Relaxed structures from a DFT study of Ga on Si's site at the C core of the basal 90° Shockley partial in SiC (P63mc)

They can include metastable forms and reference structures, such as a clean host or a free molecule. Learned potentials proposed many of the starting structures, and made any amorphous part.

The defect in the dipole's cell (C448GaSi447, charge -1), relaxed in r2SCAN:
896
Lattice="19.5527 -20.1928 -1.5565 17.7566 20.1928 1.5522 0 0 12.3107" pbc="T T T"
C 8.893 -5.506 -0.065
C 17.578 -17.965 -0.012
Si 19.37 -17.342 -0.007
C 19.454 -15.448 -0.009
Si 15.939 -14.795 -0.01
Si 21.243 -14.823 -0.009
C 15.97 -12.906 -0.011
C 21.283 -12.919 -0.012
Si 14.205 -12.275 -0.011
Si 19.512 -12.288 -0.011
Si 24.852 -12.306 -0.019
C 14.205 -10.403 -0.013
C 19.52 -10.395 -0.011
C 24.864 -10.393 -0.014
Si 12.429 -9.791 -0.015
Si 17.742 -9.766 -0.011
Si 23.083 -9.754 -0.012
Si 28.433 -9.759 -0.015
C 12.413 -7.919 -0.02
C 17.721 -7.874 -0.012
C 23.076 -7.842 -0.01
C 28.443 -7.828 -0.009
Si 8.885 -7.351 -0.035
Si 14.172 -7.285 -0.014
Si 19.489 -7.24 -0.01
Si 24.858 -7.196 -0.008
Si 30.235 -7.205 -0.016
C 14.135 -5.413 -0.013
C 19.438 -5.351 -0.009
C 24.83 -5.284 -0.003
C 30.261 -5.287 -0.02
Si 10.649 -4.884 -0.023
Si 5.412 -4.81 -0.021
Si 15.876 -4.75 -0.009
Si 21.202 -4.706 -0.01
Si 32.082 -4.689 -0.011
Si 26.619 -4.617 0.031
C 10.671 -3.061 -0.017
C 5.49 -2.928 -0.018
C 15.783 -2.861 -0.004
C 21.088 -2.811 -0.012
C 32.164 -2.783 -0.015
Si 13.995 -2.257 -0.001
Si 3.794 -2.236 0.013
Si 19.267 -2.198 -0.008
Si 24.642 -2.115 0.012
Si 30.376 -2.107 -0.028
C 13.804 -0.371 0.013
C 19.06 -0.313 -0.005
C 36.01 -0.303 -0.004
C 26.565 -2.683 0.092
C 4.056 -0.344 0.074
Si 5.947 0.245 0.134
Si 11.994 0.212 0.068
Si 27.17 0.537 0.372
Ga 9.384 0.211 1.164
C 8.081 -3.014 1.345
Si 25.079 0.535 1.403
C 8.929 2.205 1.431
C 20.229 -17.979 1.536
C 22.118 -15.464 1.531
C 16.805 -15.433 1.528
Si 18.584 -14.808 1.529
Si 23.92 -14.849 1.524
C 13.325 -12.884 1.528
C 18.622 -12.912 1.528
C 23.952 -12.935 1.523
Si 16.856 -12.282 1.527
Si 22.178 -12.294 1.526
C 11.549 -10.413 1.526
C 16.86 -10.399 1.526
C 22.19 -10.392 1.527
C 27.539 -10.403 1.523
Si 9.773 -9.807 1.523
Si 15.084 -9.777 1.526
Si 20.408 -9.761 1.528
Si 25.76 -9.752 1.525
C 9.766 -7.945 1.51
C 15.064 -7.896 1.524
C 20.391 -7.861 1.529
C 25.762 -7.829 1.53
Si 11.53 -7.324 1.525
Si 16.824 -7.257 1.527
Si 22.167 -7.224 1.529
Si 27.549 -7.186 1.535
C 6.261 -5.453 1.515
C 11.512 -5.467 1.527
C 16.775 -5.373 1.53
C 22.12 -5.33 1.53
C 27.557 -5.266 1.547
Si 8.036 -4.861 1.452
Si 13.247 -4.792 1.526
Si 18.527 -4.726 1.53
Si 23.892 -4.675 1.533
Si 29.385 -4.655 1.533
C 2.889 -2.87 1.544
C 13.185 -2.915 1.538
C 18.417 -2.834 1.532
C 23.777 -2.781 1.535
C 29.455 -2.758 1.534
Si 6.378 -2.354 1.528
Si 11.415 -2.313 1.522
Si 16.612 -2.218 1.538
Si 21.939 -2.174 1.532
Si 33.118 -2.173 1.528
C 21.694 -0.293 1.529
C 33.36 -0.281 1.502
Si 19.894 0.328 1.538
Si 35.162 0.336 1.526
Si 29.926 0.394 1.525
C 14.38 2.174 1.547
C 19.725 2.22 1.54
Si 5.183 2.797 1.548
Si 10.722 2.757 1.515
Si 16.148 2.818 1.543
Si 21.467 2.865 1.539
Si 31.858 2.894 1.545
C 5.246 4.702 1.537
C 10.691 4.673 1.531
C 16.066 4.711 1.541
C 21.396 4.749 1.544
C 31.92 4.779 1.544
Si 7.055 5.316 1.509
Si 12.465 5.317 1.538
Si 17.835 5.353 1.541
Si 28.425 5.457 1.548
C 7.075 7.24 1.527
C 12.445 7.231 1.54
C 17.798 7.25 1.543
C 23.118 7.282 1.547
C 28.426 7.321 1.542
Si 10.654 7.855 1.537
Si 16.011 7.868 1.542
Si 21.341 7.887 1.544
Si 26.65 7.915 1.548
C 10.658 9.776 1.542
C 16.007 9.764 1.544
C 21.329 9.764 1.543
C 26.644 9.775 1.538
Si 14.229 10.402 1.544
Si 19.558 10.396 1.544
Si 24.868 10.384 1.54
C 24.867 12.249 1.535
C 14.252 12.309 1.547
C 19.573 12.286 1.545
Si 16.041 12.929 1.547
Si 21.349 12.9 1.543
C 21.39 14.78 1.544
Si 27.662 -2.092 1.608
C 11.249 -0.469 1.581
C 1.342 -0.316 1.553
C 16.399 -0.333 1.555
Si 3.154 0.303 1.571
Si 14.57 0.278 1.577
C 3.349 2.196 1.554
C 30.082 2.288 1.559
C 24.91 2.386 1.551
Si 26.662 2.991 1.602
C 26.664 4.846 1.574
Si 23.146 5.403 1.551
C 16.097 14.824 1.55
Si 17.894 15.45 1.551
C 18.005 17.346 1.557
Si 16.258 17.994 1.554
C 28.156 -0.239 1.738
C 6.721 -0.527 1.778
C 8.224 -0.547 2.535
Si 8.799 -2.337 2.902
Si 8.883 -7.336 3.043
C 8.878 -5.479 3.017
Si 10.616 -4.825 3.045
Si 24.683 -2.119 3.044
C 24.411 -0.237 3
C 30.82 -0.249 3.016
Si 22.554 0.36 3.048
Si 7.939 2.74 2.97
C 7.944 4.665 3.037
C 17.573 -17.964 3.068
Si 19.366 -17.341 3.072
C 19.451 -15.448 3.069
Si 15.949 -14.782 3.068
Si 21.241 -14.822 3.068
C 15.976 -12.898 3.067
C 21.281 -12.919 3.066
Si 14.208 -12.278 3.068
Si 19.511 -12.288 3.067
Si 24.854 -12.308 3.06
C 14.207 -10.406 3.066
C 19.52 -10.396 3.067
C 24.865 -10.394 3.064
Si 12.432 -9.795 3.064
Si 17.741 -9.767 3.067
Si 23.084 -9.754 3.066
Si 28.433 -9.758 3.065
C 12.419 -7.929 3.058
C 17.72 -7.875 3.067
C 23.076 -7.843 3.068
C 28.442 -7.827 3.074
Si 14.174 -7.285 3.062
Si 19.489 -7.241 3.068
Si 24.859 -7.198 3.068
Si 30.236 -7.205 3.076
C 14.137 -5.412 3.064
C 19.436 -5.353 3.069
C 24.833 -5.287 3.069
C 30.263 -5.287 3.085
Si 5.413 -4.816 3.066
Si 15.875 -4.747 3.069
Si 21.2 -4.708 3.069
Si 32.089 -4.697 3.075
Si 26.622 -4.62 3.076
C 5.497 -2.942 3.076
C 10.572 -2.938 3.05
C 15.777 -2.856 3.076
C 21.082 -2.816 3.07
C 32.183 -2.802 3.08
C 26.573 -2.687 3.079
Si 3.788 -2.246 3.083
Si 13.984 -2.249 3.08
Si 19.264 -2.199 3.072
Si 30.414 -2.111 3.071
C 13.72 -0.368 3.142
C 3.96 -0.347 3.119
C 19.05 -0.315 3.071
C 35.999 -0.302 3.077
Si 0.503 0.321 3.096
Si 17.248 0.31 3.083
Si 32.564 0.361 3.053
C 6.06 2.137 3.075
C 11.655 2.115 3.08
C 17.07 2.203 3.079
C 22.354 2.247 3.08
C 32.709 2.255 3.078
C 27.526 2.376 3.149
Si 2.487 2.831 3.096
Si 13.442 2.775 3.084
Si 18.822 2.842 3.077
Si 24.07 2.929 3.101
Si 34.485 2.87 3.078
Si 29.276 2.998 3.094
C 13.375 4.68 3.079
C 18.74 4.73 3.08
C 24.03 4.8 3.1
C 29.299 4.85 3.083
Si 9.755 5.283 3.063
Si 15.153 5.332 3.081
Si 20.499 5.373 3.082
Si 25.782 5.445 3.107
Si 31.07 5.436 3.082
C 9.757 7.216 3.075
C 15.121 7.238 3.081
C 20.463 7.262 3.082
C 25.769 7.31 3.091
Si 7.977 7.867 3.071
Si 13.332 7.86 3.081
Si 18.682 7.877 3.081
Si 23.993 7.904 3.086
Si 29.31 7.918 3.082
C 13.332 9.769 3.083
C 18.672 9.765 3.082
C 23.984 9.769 3.08
Si 11.553 10.42 3.082
Si 16.899 10.398 3.083
Si 22.212 10.392 3.081
C 11.569 12.345 3.085
C 16.919 12.297 3.085
C 22.219 12.271 3.08
Si 18.701 12.918 3.085
Si 23.994 12.873 3.073
Si 13.368 12.951 3.085
C 18.755 14.808 3.088
C 13.413 14.852 3.086
Si 20.542 15.429 3.086
Si 15.224 15.467 3.088
C 15.328 17.366 3.09
Si 18.914 17.98 3.097
Si 5.757 0.241 3.159
Si 11.826 0.208 3.16
Si 27.876 0.564 3.444
Si 8.318 0.211 4.291
C 8.057 -3.015 4.498
Si 29.97 0.54 4.473
C 8.785 2.088 4.505
C 20.227 -17.978 4.611
Si 22.036 -17.359 4.615
C 22.116 -15.462 4.606
C 16.803 -15.435 4.607
Si 18.583 -14.81 4.609
Si 23.918 -14.847 4.599
C 13.322 -12.891 4.607
C 18.622 -12.913 4.607
C 23.951 -12.934 4.599
Si 16.856 -12.281 4.607
Si 22.178 -12.294 4.604
C 11.549 -10.412 4.603
C 16.86 -10.399 4.606
C 22.19 -10.392 4.605
C 27.539 -10.405 4.601
Si 9.773 -9.807 4.598
Si 15.084 -9.775 4.605
Si 20.409 -9.76 4.605
Si 25.761 -9.751 4.603
C 9.766 -7.946 4.582
C 15.064 -7.894 4.603
C 20.393 -7.859 4.606
C 25.761 -7.827 4.608
Si 11.528 -7.321 4.587
Si 16.824 -7.256 4.605
Si 22.17 -7.222 4.607
Si 27.545 -7.177 4.613
C 6.258 -5.465 4.598
C 11.508 -5.46 4.579
C 16.774 -5.373 4.608
C 22.127 -5.324 4.607
C 27.535 -5.242 4.626
Si 8.022 -4.866 4.556
Si 13.247 -4.798 4.599
Si 18.527 -4.726 4.608
Si 23.904 -4.668 4.606
Si 29.34 -4.604 4.61
C 2.89 -2.866 4.623
C 13.183 -2.92 4.608
C 18.415 -2.834 4.612
C 23.811 -2.765 4.598
C 29.338 -2.63 4.606
Si 11.411 -2.363 4.616
Si 6.38 -2.296 4.612
Si 16.614 -2.217 4.614
Si 21.951 -2.172 4.601
Si 33.129 -2.174 4.61
C 1.352 -0.317 4.645
C 16.415 -0.331 4.624
C 21.696 -0.293 4.578
C 33.36 -0.282 4.608
Si 14.601 0.284 4.637
Si 19.893 0.327 4.599
Si 35.159 0.337 4.619
Si 25.119 0.387 4.599
C 3.362 2.191 4.64
C 14.397 2.18 4.62
C 19.72 2.22 4.615
C 24.958 2.285 4.632
C 30.14 2.39 4.622
Si 10.675 2.676 4.592
Si 5.2 2.784 4.631
Si 16.158 2.823 4.618
Si 21.461 2.865 4.616
Si 31.891 2.936 4.619
C 10.652 4.62 4.609
C 5.252 4.693 4.619
C 16.071 4.714 4.618
C 21.393 4.75 4.62
C 26.662 4.833 4.649
C 31.94 4.808 4.62
Si 7.061 5.304 4.591
Si 12.448 5.292 4.614
Si 17.838 5.355 4.619
Si 23.139 5.416 4.627
Si 28.425 5.447 4.632
C 7.077 7.233 4.608
C 12.434 7.216 4.617
C 17.799 7.251 4.62
C 23.114 7.29 4.624
C 28.425 7.314 4.623
Si 10.651 7.855 4.614
Si 16.013 7.869 4.619
Si 21.339 7.89 4.621
Si 26.651 7.914 4.626
C 10.658 9.776 4.619
C 16.007 9.765 4.621
C 21.328 9.767 4.62
C 26.644 9.773 4.616
Si 14.23 10.404 4.621
Si 19.557 10.397 4.621
Si 24.869 10.386 4.617
C 14.252 12.312 4.624
C 19.572 12.286 4.623
C 24.868 12.254 4.612
Si 16.042 12.93 4.624
Si 21.348 12.899 4.621
C 16.096 14.825 4.626
C 21.39 14.778 4.623
Si 17.894 15.451 4.628
C 18.003 17.349 4.634
Si 16.254 17.995 4.631
Si 27.381 -2.064 4.674
C 6.571 -0.401 4.71
Si 3.173 0.299 4.673
Si 26.668 2.973 4.676
C 11.024 -0.535 4.824
C 26.894 -0.232 4.799
C 9.478 -0.552 5.506
Si 8.973 -2.385 5.966
C 17.577 -17.965 6.144
Si 19.369 -17.342 6.149
C 19.453 -15.448 6.147
Si 15.938 -14.795 6.145
Si 21.242 -14.823 6.146
C 15.969 -12.906 6.145
C 21.282 -12.919 6.144
Si 14.205 -12.275 6.144
Si 19.512 -12.288 6.144
Si 24.852 -12.308 6.137
C 14.204 -10.404 6.142
C 19.52 -10.395 6.144
C 24.865 -10.395 6.142
Si 12.429 -9.79 6.141
Si 17.742 -9.765 6.144
Si 23.084 -9.754 6.144
Si 28.434 -9.758 6.14
C 12.412 -7.918 6.135
C 17.722 -7.874 6.144
C 23.076 -7.843 6.146
C 28.443 -7.828 6.147
Si 8.884 -7.352 6.12
Si 14.171 -7.282 6.141
Si 19.49 -7.24 6.145
Si 24.858 -7.197 6.147
Si 30.236 -7.204 6.139
C 8.891 -5.507 6.092
C 14.131 -5.407 6.143
C 19.438 -5.351 6.146
C 30.261 -5.287 6.135
Si 10.645 -4.885 6.133
Si 5.41 -4.811 6.135
Si 15.874 -4.748 6.146
Si 21.202 -4.706 6.145
Si 32.083 -4.689 6.145
C 10.654 -3.056 6.141
C 5.487 -2.929 6.138
C 21.089 -2.811 6.143
C 32.164 -2.783 6.14
Si 19.268 -2.197 6.148
Si 30.376 -2.107 6.127
C 24.234 -0.261 6.103
C 30.642 -0.216 6.08
Si 22.49 0.351 6.128
Si 32.497 0.371 6.126
C 11.687 2.121 6.138
Si 7.951 2.724 6.09
Si 13.461 2.791 6.149
C 7.953 4.651 6.128
Si 9.757 5.281 6.143
Si 7.977 7.867 6.148
C 24.83 -5.284 6.152
Si 26.619 -4.617 6.187
C 15.776 -2.858 6.152
C 26.565 -2.683 6.247
Si 13.987 -2.254 6.153
Si 3.79 -2.237 6.169
Si 24.643 -2.115 6.167
C 13.787 -0.367 6.177
C 4.04 -0.344 6.234
C 19.062 -0.313 6.151
C 36.008 -0.303 6.153
Si 11.987 0.225 6.214
Si 0.497 0.323 6.172
Si 17.246 0.311 6.163
C 6.092 2.145 6.189
C 17.069 2.204 6.16
C 22.346 2.246 6.151
C 32.697 2.256 6.156
C 27.514 2.353 6.227
Si 18.824 2.84 6.157
Si 24.065 2.934 6.154
Si 29.268 2.946 6.176
Si 34.481 2.867 6.16
C 13.38 4.688 6.154
C 18.741 4.729 6.158
C 24.027 4.802 6.159
C 29.293 4.819 6.169
Si 15.157 5.336 6.155
Si 20.499 5.372 6.16
Si 25.782 5.442 6.181
Si 31.063 5.425 6.16
C 9.757 7.214 6.152
C 15.123 7.24 6.157
C 20.463 7.261 6.16
C 25.769 7.308 6.167
Si 13.332 7.858 6.155
Si 18.682 7.877 6.16
Si 23.993 7.903 6.163
Si 29.31 7.92 6.16
C 13.334 9.766 6.158
C 18.672 9.765 6.16
C 23.984 9.769 6.157
Si 11.555 10.415 6.159
Si 16.898 10.398 6.16
Si 22.211 10.39 6.159
C 11.575 12.334 6.163
C 16.919 12.298 6.163
C 22.217 12.268 6.158
Si 13.37 12.948 6.165
Si 18.701 12.919 6.162
Si 23.992 12.866 6.153
C 13.418 14.848 6.168
C 18.754 14.809 6.165
Si 20.542 15.431 6.164
Si 15.226 15.466 6.167
C 15.335 17.364 6.171
Si 18.914 17.981 6.177
Si 5.917 0.245 6.288
Si 27.17 0.537 6.527
Si 9.404 0.203 7.345
C 8.073 -3.026 7.518
Si 8.032 -4.873 7.612
Si 25.079 0.535 7.559
C 8.966 2.1 7.568
C 20.229 -17.979 7.691
C 22.117 -15.464 7.687
C 16.805 -15.433 7.684
Si 18.584 -14.808 7.684
Si 23.919 -14.849 7.679
C 13.325 -12.884 7.683
C 18.622 -12.912 7.683
C 23.951 -12.935 7.677
Si 16.856 -12.281 7.682
Si 22.178 -12.294 7.682
C 11.549 -10.413 7.681
C 16.86 -10.399 7.682
C 22.19 -10.392 7.683
C 27.54 -10.403 7.678
Si 9.773 -9.808 7.678
Si 15.084 -9.777 7.681
Si 20.408 -9.761 7.683
Si 25.76 -9.752 7.681
C 9.766 -7.946 7.665
C 15.064 -7.896 7.678
C 20.392 -7.861 7.684
C 25.762 -7.829 7.685
Si 11.53 -7.324 7.679
Si 16.824 -7.257 7.682
Si 22.167 -7.224 7.684
Si 27.55 -7.186 7.69
C 6.257 -5.457 7.671
C 11.51 -5.465 7.682
C 16.775 -5.373 7.684
C 22.12 -5.33 7.686
C 27.558 -5.266 7.702
Si 13.242 -4.787 7.682
Si 18.528 -4.726 7.685
Si 23.893 -4.675 7.688
Si 29.385 -4.655 7.689
C 2.887 -2.871 7.7
C 13.17 -2.898 7.692
C 18.417 -2.833 7.686
C 23.777 -2.781 7.69
C 29.455 -2.758 7.689
Si 6.372 -2.358 7.68
Si 11.394 -2.311 7.676
Si 16.613 -2.217 7.692
Si 21.94 -2.174 7.687
Si 33.118 -2.173 7.684
C 11.157 -0.422 7.739
C 1.34 -0.316 7.712
C 16.399 -0.331 7.708
C 21.696 -0.292 7.684
C 33.359 -0.281 7.658
Si 3.149 0.303 7.731
Si 14.574 0.283 7.731
Si 19.896 0.328 7.693
Si 35.161 0.336 7.682
Si 29.926 0.394 7.68
C 3.349 2.196 7.711
C 14.383 2.177 7.701
C 19.725 2.221 7.695
C 30.082 2.288 7.714
C 24.91 2.386 7.706
Si 5.181 2.798 7.704
Si 10.752 2.754 7.67
Si 16.151 2.82 7.698
Si 21.468 2.865 7.694
Si 31.857 2.893 7.7
C 5.245 4.702 7.694
C 10.686 4.661 7.686
C 16.067 4.712 7.696
C 21.396 4.749 7.7
C 26.664 4.846 7.729
C 31.92 4.779 7.699
Si 7.056 5.311 7.665
Si 12.467 5.314 7.694
Si 17.836 5.354 7.697
Si 23.146 5.404 7.706
Si 28.425 5.457 7.704
C 7.075 7.235 7.683
C 12.443 7.227 7.695
C 17.798 7.25 7.698
C 23.118 7.282 7.702
C 28.425 7.321 7.698
Si 10.653 7.854 7.693
Si 16.012 7.868 7.698
Si 21.341 7.887 7.699
Si 26.65 7.915 7.703
C 10.658 9.775 7.697
C 16.007 9.764 7.699
C 21.329 9.764 7.698
C 26.644 9.775 7.693
Si 14.229 10.401 7.699
Si 19.558 10.396 7.699
Si 24.868 10.383 7.695
C 24.866 12.249 7.691
C 14.252 12.309 7.702
C 19.572 12.286 7.7
Si 16.041 12.929 7.702
Si 21.348 12.899 7.698
C 16.096 14.824 7.706
C 21.389 14.779 7.7
Si 17.894 15.45 7.706
C 18.004 17.346 7.713
Si 16.257 17.994 7.71
Si 27.662 -2.092 7.763
Si 26.662 2.991 7.757
C 6.731 -0.52 7.907
C 28.156 -0.239 7.893
C 8.256 -0.518 8.602
Si 8.806 -2.347 9.066
Si 7.943 2.721 9.132
C 17.573 -17.964 9.223
Si 19.366 -17.341 9.227
C 19.451 -15.447 9.224
Si 15.949 -14.782 9.223
Si 21.241 -14.822 9.223
C 15.976 -12.898 9.223
C 21.281 -12.919 9.221
Si 14.208 -12.278 9.223
Si 19.511 -12.287 9.222
Si 24.854 -12.307 9.213
C 14.207 -10.406 9.221
C 19.52 -10.395 9.222
C 24.865 -10.394 9.219
Si 12.432 -9.795 9.219
Si 17.741 -9.767 9.222
Si 23.084 -9.754 9.221
Si 28.433 -9.758 9.22
C 12.419 -7.929 9.213
C 17.72 -7.875 9.221
C 23.076 -7.843 9.223
C 28.443 -7.828 9.229
Si 8.884 -7.34 9.199
Si 14.174 -7.285 9.216
Si 19.489 -7.241 9.223
Si 24.859 -7.198 9.224
Si 30.236 -7.205 9.231
C 8.88 -5.485 9.173
C 14.137 -5.411 9.214
C 19.436 -5.353 9.224
C 24.833 -5.287 9.224
C 30.263 -5.287 9.24
Si 5.412 -4.817 9.221
Si 10.617 -4.829 9.202
Si 15.876 -4.747 9.222
Si 21.2 -4.708 9.224
Si 32.089 -4.697 9.231
Si 26.622 -4.62 9.231
C 5.495 -2.94 9.23
C 10.575 -2.938 9.207
C 15.778 -2.856 9.227
C 21.083 -2.816 9.224
C 32.183 -2.802 9.235
C 26.573 -2.687 9.234
Si 3.787 -2.247 9.239
Si 13.986 -2.25 9.235
Si 19.265 -2.199 9.227
Si 24.684 -2.119 9.199
Si 30.414 -2.111 9.226
C 19.051 -0.315 9.224
C 35.998 -0.302 9.233
C 24.412 -0.237 9.156
C 30.819 -0.249 9.171
Si 17.25 0.31 9.236
Si 22.555 0.36 9.203
Si 32.563 0.361 9.209
C 6.066 2.133 9.226
C 11.663 2.117 9.239
C 17.07 2.204 9.235
C 22.354 2.246 9.236
C 32.709 2.255 9.233
Si 13.449 2.779 9.243
Si 18.823 2.843 9.232
Si 34.484 2.871 9.234
Si 29.276 2.998 9.249
C 7.951 4.649 9.181
C 13.376 4.681 9.235
C 18.74 4.73 9.235
C 29.299 4.85 9.238
Si 9.757 5.278 9.221
Si 15.154 5.333 9.237
Si 20.499 5.373 9.237
Si 31.07 5.435 9.238
C 9.757 7.212 9.23
C 15.121 7.239 9.237
C 20.463 7.262 9.237
C 25.769 7.31 9.246
Si 7.977 7.867 9.224
Si 13.331 7.859 9.237
Si 18.682 7.877 9.237
Si 23.993 7.903 9.241
Si 29.31 7.918 9.237
C 13.332 9.768 9.238
C 18.672 9.764 9.237
C 23.983 9.768 9.235
Si 11.553 10.42 9.237
Si 16.899 10.398 9.238
Si 22.212 10.391 9.236
C 11.569 12.345 9.241
C 16.919 12.297 9.24
C 22.217 12.27 9.236
Si 18.701 12.918 9.24
Si 23.992 12.87 9.229
Si 13.368 12.951 9.24
C 18.754 14.807 9.243
C 13.412 14.852 9.242
Si 20.541 15.428 9.242
Si 15.223 15.467 9.244
C 15.328 17.366 9.246
C 13.715 -0.368 9.283
C 3.972 -0.349 9.272
Si 5.772 0.238 9.309
Si 11.836 0.209 9.334
Si 0.503 0.321 9.253
C 27.526 2.376 9.304
Si 2.486 2.831 9.252
Si 24.07 2.929 9.256
C 24.03 4.8 9.256
Si 25.782 5.444 9.262
Si 18.912 17.98 9.253
Si 27.876 0.564 9.599
Si 8.356 0.211 10.425
C 8.052 -3.025 10.644
Si 29.97 0.54 10.629
C 9.767 -7.948 10.738
Si 11.529 -7.322 10.743
C 11.511 -5.462 10.733
Si 8.02 -4.872 10.709
C 21.695 -0.293 10.734
C 8.792 2.09 10.662
Si 7.061 5.305 10.742
C 20.228 -17.977 10.765
Si 22.037 -17.359 10.769
C 22.117 -15.462 10.761
C 16.803 -15.435 10.763
Si 18.583 -14.81 10.764
Si 23.919 -14.848 10.754
C 13.322 -12.891 10.762
C 18.622 -12.913 10.762
C 23.952 -12.934 10.753
Si 16.856 -12.281 10.763
Si 22.178 -12.294 10.759
C 11.55 -10.413 10.758
C 16.86 -10.399 10.761
C 22.19 -10.392 10.76
C 27.538 -10.404 10.755
Si 9.773 -9.808 10.753
Si 15.084 -9.776 10.759
Si 20.409 -9.76 10.761
Si 25.76 -9.751 10.759
C 15.064 -7.894 10.757
C 20.393 -7.859 10.761
C 25.761 -7.827 10.763
Si 16.824 -7.257 10.76
Si 22.17 -7.222 10.762
Si 27.545 -7.177 10.769
C 6.255 -5.468 10.753
C 16.774 -5.373 10.761
C 22.126 -5.324 10.763
C 27.535 -5.242 10.781
Si 13.253 -4.802 10.755
Si 18.527 -4.726 10.763
Si 23.904 -4.668 10.762
Si 29.34 -4.604 10.765
C 2.891 -2.865 10.779
C 13.198 -2.929 10.761
C 18.416 -2.835 10.765
C 23.811 -2.765 10.754
C 29.338 -2.63 10.761
Si 11.434 -2.368 10.771
Si 6.384 -2.301 10.767
Si 16.615 -2.218 10.768
Si 21.951 -2.172 10.757
Si 33.129 -2.174 10.766
Si 27.381 -2.064 10.829
C 6.608 -0.405 10.85
C 1.358 -0.316 10.8
C 16.416 -0.332 10.772
C 33.36 -0.282 10.764
Si 3.182 0.299 10.828
Si 14.602 0.283 10.789
Si 19.893 0.327 10.755
Si 35.159 0.337 10.775
Si 25.119 0.387 10.755
C 3.364 2.191 10.793
C 14.396 2.178 10.776
C 19.72 2.22 10.77
C 24.958 2.285 10.788
C 30.14 2.39 10.778
Si 10.679 2.676 10.757
Si 5.203 2.783 10.788
Si 16.157 2.822 10.774
Si 21.461 2.865 10.772
Si 31.891 2.936 10.774
Si 26.668 2.972 10.831
C 10.652 4.62 10.766
C 5.253 4.692 10.771
C 16.071 4.713 10.774
C 21.393 4.75 10.776
C 26.662 4.833 10.805
C 31.94 4.808 10.775
Si 12.448 5.293 10.772
Si 17.838 5.355 10.774
Si 23.139 5.416 10.782
Si 28.425 5.447 10.787
C 7.077 7.233 10.757
C 12.435 7.217 10.773
C 17.799 7.251 10.775
C 23.114 7.29 10.779
C 28.426 7.314 10.778
Si 10.651 7.855 10.77
Si 16.013 7.869 10.775
Si 21.339 7.89 10.777
Si 26.651 7.914 10.782
C 10.658 9.776 10.774
C 16.007 9.765 10.776
C 21.327 9.766 10.775
C 26.644 9.772 10.771
Si 14.23 10.404 10.776
Si 19.557 10.396 10.777
Si 24.869 10.384 10.772
C 14.252 12.312 10.779
C 19.571 12.286 10.778
C 24.868 12.252 10.767
Si 16.041 12.93 10.779
Si 21.348 12.898 10.776
C 16.096 14.825 10.782
C 21.389 14.778 10.778
Si 17.893 15.451 10.783
C 18.003 17.349 10.79
Si 16.254 17.995 10.787
C 11.066 -0.544 10.952
C 26.894 -0.232 10.955
C 9.536 -0.616 11.515
Si 8.999 -2.37 12.091
C 30.642 -0.216 12.236
C 24.234 -0.261 12.258
Si 0.5 0.323 12.325
Si 17.243 0.309 12.318
Si 22.49 0.35 12.283
Si 32.496 0.371 12.281
C 6.094 2.147 12.341
C 11.679 2.116 12.3
C 17.067 2.202 12.315
C 22.345 2.246 12.306
C 32.697 2.256 12.312
Si 7.95 2.743 12.257
Si 13.452 2.787 12.308
Si 18.822 2.839 12.312
Si 24.064 2.934 12.31
Si 29.268 2.946 12.332
Si 34.481 2.867 12.315
C 7.947 4.67 12.273
C 13.38 4.687 12.31
C 18.74 4.728 12.314
C 24.027 4.802 12.314
C 29.293 4.819 12.324
Si 9.756 5.285 12.301
Si 15.155 5.335 12.311
Si 20.499 5.372 12.315
Si 25.782 5.442 12.336
Si 31.063 5.424 12.316
C 9.758 7.218 12.307
C 15.123 7.239 12.313
C 20.463 7.261 12.316
C 25.769 7.308 12.322
Si 7.977 7.866 12.301
Si 13.333 7.859 12.311
Si 18.682 7.877 12.315
Si 23.993 7.903 12.318
Si 29.31 7.92 12.315
C 13.334 9.767 12.313
C 18.672 9.764 12.316
C 23.984 9.768 12.312
Si 11.555 10.415 12.314
Si 16.898 10.398 12.316
Si 22.211 10.39 12.314
C 11.575 12.334 12.318
C 16.919 12.298 12.318
C 22.217 12.267 12.314
Si 13.37 12.948 12.32
Si 18.701 12.919 12.318
Si 23.991 12.864 12.308
C 13.418 14.848 12.324
C 18.754 14.809 12.321
Si 20.542 15.431 12.32
Si 15.226 15.466 12.323
C 15.335 17.364 12.326
Si 18.915 17.981 12.333
C 27.514 2.353 12.383
